Relaxed structures from a DFT study of the reaction Hf* + NbF5(g) → [1 Nb in Hf's place, with 1 F adsorbed]* + HfF4(g) at a top Hf atom (originally bonded to 5 O) on bare amorphous HfO2

They can include metastable forms and reference structures, such as a clean host or a free molecule. Learned potentials proposed many of the starting structures, and made any amorphous part.

A slab (FH6Hf27NbO59), relaxed in r2SCAN+rVV10 with the first 49 atoms held:
94
Lattice="11.0452 0 0 -0.3012 10.8186 0 0 0 30" pbc="T T F"
H 3.936 6.808 6
O 4.147 7.473 6.655
H 0.503 1.544 7.021
H 2.618 3.776 7.005
O 1.034 0.885 7.479
O 1.971 3.436 7.627
H 6.892 8.544 7.691
O 1.544 9.102 7.87
O 9.528 8.735 8.066
Hf 3.057 7.979 8.209
H 4.377 10.627 8.22
O 2.018 6.307 8.3
O 4.565 9.685 8.312
O 6.901 8.257 8.61
Hf -0.088 9.996 8.559
O 10.165 4.413 8.75
Hf 2.333 1.742 8.914
O 4.261 1.958 8.916
Hf 1.026 4.792 8.981
H 6.879 6.044 8.958
O 9.872 0.572 9.287
O 6.962 5.309 9.578
O 7.571 2.533 9.751
Hf 8.725 8.243 9.782
O 1.72 0.124 9.932
Hf 5.617 9.168 10.042
O 1.548 3.061 10.13
Hf 8.717 4.309 10.109
O 3.958 7.954 10.117
Hf 5.618 2.347 10.356
O 9.403 6.454 10.389
O 10.53 9.066 10.431
O 5.564 0.263 10.567
Hf 8.797 1.012 10.78
O 7.66 9.826 10.836
O 0.983 5.385 10.872
O 5.046 4.194 10.951
O 6.887 7.56 10.973
O 9.74 2.813 11.216
Hf 6.206 5.764 11.69
O 1.466 8.172 11.661
Hf 0.733 10.249 11.7
Hf -0.152 6.857 11.828
Hf 0.517 3.438 11.92
O 7.726 4.499 11.956
O 4.279 2.079 12.061
O 6.846 1.814 12.203
Hf 3.387 7.977 12.179
O 5.192 9.052 12.168
O 9.934 0.134 12.293
O 0.955 1.47 12.365
O 4.115 6.127 12.351
O 2.862 10.206 12.537
Hf 5.164 0.298 12.626
O 10.293 5.042 12.586
Hf 3.947 3.96 12.748
Hf 7.381 8.713 12.751
O 9.416 8.057 12.856
O 1.983 4.128 13.156
O 6.737 6.906 13.415
O 5.716 4.464 13.637
O 6.651 10.407 13.617
Hf 7.387 3.115 13.669
O 0.506 9.826 13.78
O 0.508 6.849 13.867
Hf 10.71 0.988 14.01
O 2.976 8.143 14.239
O 10.918 3.084 14.266
O 8.71 1.611 14.406
O 4.458 0.55 14.473
Hf 10.365 5.107 14.548
O 3.695 3.228 14.735
O 8.383 4.677 14.669
Hf 10.25 8.514 14.789
Hf 2.438 10.285 14.802
O 7.968 8.637 14.938
O 1.537 1.146 14.998
O 6.252 2.574 15.224
Hf 1.789 3.151 15.229
Hf 7.579 6.499 15.187
Nb 2.015 6.809 15.3
Hf 7.673 10.733 15.294
O 9.712 10.404 15.447
O 9.579 6.728 15.607
O 1.004 5.094 15.666
O 3.516 5.843 15.839
Hf 5.067 4.265 15.911
O 1.016 8.188 16.069
Hf 4.987 1.153 16.371
O 6.353 5.729 16.414
O 3.193 10.631 16.581
O 6.669 0.168 16.69
F 1.794 2.969 17.125
O 4.726 2.925 17.264

A slab (FH6Hf27NbO59), relaxed in r2SCAN+rVV10 with the first 49 atoms held:
94
Lattice="11.0452 0 0 -0.3012 10.8186 0 0 0 30" pbc="T T F"
H 3.936 6.808 6
O 4.147 7.473 6.655
H 0.503 1.544 7.021
H 2.618 3.776 7.005
O 1.034 0.885 7.479
O 1.971 3.436 7.627
H 6.892 8.544 7.691
O 1.544 9.102 7.87
O 9.528 8.735 8.066
Hf 3.057 7.979 8.209
H 4.377 10.627 8.22
O 2.018 6.307 8.3
O 4.565 9.685 8.312
O 6.901 8.257 8.61
Hf -0.088 9.996 8.559
O 10.165 4.413 8.75
Hf 2.333 1.742 8.914
O 4.261 1.958 8.916
Hf 1.026 4.792 8.981
H 6.879 6.044 8.958
O 9.872 0.572 9.287
O 6.962 5.309 9.578
O 7.571 2.533 9.751
Hf 8.725 8.243 9.782
O 1.72 0.124 9.932
Hf 5.617 9.168 10.042
O 1.548 3.061 10.13
Hf 8.717 4.309 10.109
O 3.958 7.954 10.117
Hf 5.618 2.347 10.356
O 9.403 6.454 10.389
O 10.53 9.066 10.431
O 5.564 0.263 10.567
Hf 8.797 1.012 10.78
O 7.66 9.826 10.836
O 0.983 5.385 10.872
O 5.046 4.194 10.951
O 6.887 7.56 10.973
O 9.74 2.813 11.216
Hf 6.206 5.764 11.69
O 1.466 8.172 11.661
Hf 0.733 10.249 11.7
Hf -0.152 6.857 11.828
Hf 0.517 3.438 11.92
O 7.726 4.499 11.956
O 4.279 2.079 12.061
O 6.846 1.814 12.203
Hf 3.387 7.977 12.179
O 5.192 9.052 12.168
O 9.848 0.162 12.338
O 0.888 1.441 12.335
O 4.149 6.118 12.272
O 2.838 10.167 12.544
Hf 5.123 0.296 12.647
O 10.331 5.007 12.61
Hf 4.005 4.071 12.701
Hf 7.366 8.724 12.747
O 9.375 8.075 12.8
O 2.108 3.678 13.124
O 6.727 6.876 13.412
Hf 7.454 3.075 13.622
O 5.759 4.358 13.642
O 6.633 10.435 13.596
O 0.463 9.875 13.745
O 0.383 6.847 13.873
Hf 10.727 1.022 14.036
O -0.082 3.128 14.315
O 3.075 8.045 14.254
O 4.4 0.402 14.526
O 8.718 1.654 14.459
Hf 10.383 5.145 14.596
O 8.376 4.699 14.669
Hf 10.215 8.512 14.742
O 3.513 4.766 14.77
O 7.918 8.632 14.912
Hf 2.313 10.188 14.866
O 1.564 1.2 15.011
O 6.149 2.421 15.069
Hf 1.963 3.293 15.112
Hf 7.532 6.492 15.197
Hf 7.641 10.738 15.279
O 9.681 10.408 15.431
Nb 2.104 6.888 15.522
O 9.533 6.75 15.657
Hf 5.153 4.056 15.784
O 1.06 5.053 15.76
O 0.993 8.434 15.872
O 3.559 2.676 16.155
O 6.193 5.666 16.307
Hf 4.852 1.007 16.399
O 6.612 0.089 16.656
O 3.1 10.527 16.662
O 3.111 6.776 16.894
F 5.563 2.829 17.483

A slab (FH6Hf27NbO59), relaxed in r2SCAN+rVV10 with the first 49 atoms held:
94
Lattice="11.0452 0 0 -0.3012 10.8186 0 0 0 30" pbc="T T F"
H 3.936 6.808 6
O 4.147 7.473 6.655
H 0.503 1.544 7.021
H 2.618 3.776 7.005
O 1.034 0.885 7.479
O 1.971 3.436 7.627
H 6.892 8.544 7.691
O 1.544 9.102 7.87
O 9.528 8.735 8.066
Hf 3.057 7.979 8.209
H 4.377 10.627 8.22
O 2.018 6.307 8.3
O 4.565 9.685 8.312
O 6.901 8.257 8.61
Hf -0.088 9.996 8.559
O 10.165 4.413 8.75
Hf 2.333 1.742 8.914
O 4.261 1.958 8.916
Hf 1.026 4.792 8.981
H 6.879 6.044 8.958
O 9.872 0.572 9.287
O 6.962 5.309 9.578
O 7.571 2.533 9.751
Hf 8.725 8.243 9.782
O 1.72 0.124 9.932
Hf 5.617 9.168 10.042
O 1.548 3.061 10.13
Hf 8.717 4.309 10.109
O 3.958 7.954 10.117
Hf 5.618 2.347 10.356
O 9.403 6.454 10.389
O 10.53 9.066 10.431
O 5.564 0.263 10.567
Hf 8.797 1.012 10.78
O 7.66 9.826 10.836
O 0.983 5.385 10.872
O 5.046 4.194 10.951
O 6.887 7.56 10.973
O 9.74 2.813 11.216
Hf 6.206 5.764 11.69
O 1.466 8.172 11.661
Hf 0.733 10.249 11.7
Hf -0.152 6.857 11.828
Hf 0.517 3.438 11.92
O 7.726 4.499 11.956
O 4.279 2.079 12.061
O 6.846 1.814 12.203
Hf 3.387 7.977 12.179
O 5.192 9.052 12.168
O 9.948 0.177 12.273
O 4.164 6.14 12.332
O 0.997 1.491 12.378
O 2.835 10.183 12.515
Hf 5.124 0.298 12.629
O 10.335 5.068 12.635
Hf 7.346 8.715 12.749
Hf 4.009 3.97 12.762
O 9.39 8.081 12.807
O 2.029 4.102 13.145
O 6.74 6.881 13.421
Hf 7.472 3.102 13.624
O 5.785 4.392 13.631
O 6.66 10.444 13.574
O 0.462 9.9 13.741
Hf 10.725 1.012 14.012
O 0.456 6.891 14.001
O -0.077 3.114 14.171
O 2.975 8.145 14.302
O 8.754 1.646 14.391
O 4.464 0.288 14.509
O 3.792 2.878 14.566
Hf 10.421 5.173 14.622
O 8.426 4.701 14.675
Hf 10.151 8.544 14.722
O 7.92 8.652 14.905
Hf 2.345 10.175 14.851
Hf 1.898 3.194 14.984
O 1.51 1.213 15.107
O 3.596 5.311 15.111
O 6.344 2.457 15.209
Hf 7.554 6.475 15.201
Hf 7.625 10.781 15.27
Nb 2.288 6.628 15.414
O 9.647 10.432 15.414
O 9.545 6.781 15.665
Hf 5.158 4.072 15.774
O 1.038 4.899 15.781
F 0.842 8.736 15.893
Hf 4.895 1.01 16.351
O 6.29 5.633 16.359
O 3.067 10.608 16.638
O 6.618 0.09 16.694
O 2.573 7.084 17.019
O 4.482 2.822 17.124

A slab (FH6Hf27NbO59), relaxed in r2SCAN+rVV10 with the first 49 atoms held:
94
Lattice="11.0452 0 0 -0.3012 10.8186 0 0 0 30" pbc="T T F"
H 3.936 6.808 6
O 4.147 7.473 6.655
H 0.503 1.544 7.021
H 2.618 3.776 7.005
O 1.034 0.885 7.479
O 1.971 3.436 7.627
H 6.892 8.544 7.691
O 1.544 9.102 7.87
O 9.528 8.735 8.066
Hf 3.057 7.979 8.209
H 4.377 10.627 8.22
O 2.018 6.307 8.3
O 4.565 9.685 8.312
O 6.901 8.257 8.61
Hf -0.088 9.996 8.559
O 10.165 4.413 8.75
Hf 2.333 1.742 8.914
O 4.261 1.958 8.916
Hf 1.026 4.792 8.981
H 6.879 6.044 8.958
O 9.872 0.572 9.287
O 6.962 5.309 9.578
O 7.571 2.533 9.751
Hf 8.725 8.243 9.782
O 1.72 0.124 9.932
Hf 5.617 9.168 10.042
O 1.548 3.061 10.13
Hf 8.717 4.309 10.109
O 3.958 7.954 10.117
Hf 5.618 2.347 10.356
O 9.403 6.454 10.389
O 10.53 9.066 10.431
O 5.564 0.263 10.567
Hf 8.797 1.012 10.78
O 7.66 9.826 10.836
O 0.983 5.385 10.872
O 5.046 4.194 10.951
O 6.887 7.56 10.973
O 9.74 2.813 11.216
Hf 6.206 5.764 11.69
O 1.466 8.172 11.661
Hf 0.733 10.249 11.7
Hf -0.152 6.857 11.828
Hf 0.517 3.438 11.92
O 7.726 4.499 11.956
O 4.279 2.079 12.061
O 6.846 1.814 12.203
Hf 3.387 7.977 12.179
O 5.192 9.052 12.168
O 9.944 0.191 12.289
O 4.17 6.138 12.3
O 0.987 1.492 12.38
Hf 5.153 0.297 12.645
O 10.32 5.034 12.612
O 2.804 10.178 12.576
Hf 7.39 8.716 12.749
Hf 4.007 3.974 12.755
O 9.405 8.103 12.827
O 2.034 4.06 13.144
O 6.776 6.886 13.414
Hf 7.486 3.138 13.615
O 5.782 4.429 13.621
O 6.689 10.449 13.577
O 0.478 9.938 13.725
O 0.432 6.866 13.902
Hf 10.748 1.044 14.031
O -0.05 3.131 14.233
O 3.106 8.114 14.278
O 8.744 1.654 14.406
O 4.472 0.192 14.538
O 3.835 2.835 14.572
Hf 10.435 5.182 14.602
O 8.429 4.725 14.673
Hf 10.295 8.53 14.785
Hf 2.284 10.074 14.761
O 7.922 8.657 14.95
Hf 1.944 3.261 15.015
O 3.481 5.298 15.024
O 1.568 1.232 15.11
O 6.32 2.584 15.219
Hf 7.6 6.539 15.198
Hf 7.672 10.754 15.272
O 9.702 10.437 15.423
Nb 2.229 6.785 15.548
Hf 5.093 4.288 15.731
O 9.595 6.784 15.68
O 1.042 4.995 15.808
O 1.068 8.594 15.772
Hf 4.985 1.283 16.162
O 6.273 5.771 16.346
O 6.617 0.27 16.631
F 3.085 10.757 16.673
O 4.442 2.984 17.074
O 2.877 7.031 17.094
